Relaxed crystal structures

PrRu3B2 (P6/mmm), relaxed in r2SCAN:
{"group": "P6/mmm", "cell": {"a": 5.555, "c": 3.034}, "sites": [["Pr", "1a", 0, 0, 0], ["Ru", "3g", 0.5, 0, 0.5], ["B", "2c", "1/3", "2/3", 0]]}

NbRu (P4/mmm), relaxed in r2SCAN:
{"group": "P4/mmm", "cell": {"a": 3.051, "c": 3.39}, "sites": [["Nb", "1a", 0, 0, 0], ["Ru", "1d", 0.5, 0.5, 0.5]]}

Ru5Si3 (Pbam), relaxed in r2SCAN:
{"group": "Pbam", "cell": {"a": 5.234, "b": 9.784, "c": 4.018}, "sites": [["Ru", "2a", 0, 0, 0], ["Ru", "4g", 0.1579, 0.2731, 0], ["Ru", "4h", 0.1654, 0.6094, 0.5], ["Si", "2c", 0, 0.5, 0], ["Si", "4h", 0.1302, 0.8636, 0.5]]}

TmRu2 (P63/mmc), relaxed in r2SCAN:
{"group": "P6_3/mmc", "cell": {"a": 5.182, "c": 8.835}, "sites": [["Tm", "4f", "1/3", "2/3", 0.0676], ["Ru", "2a", 0, 0, 0], ["Ru", "6h", 0.8289, 0.6578, 0.25]]}
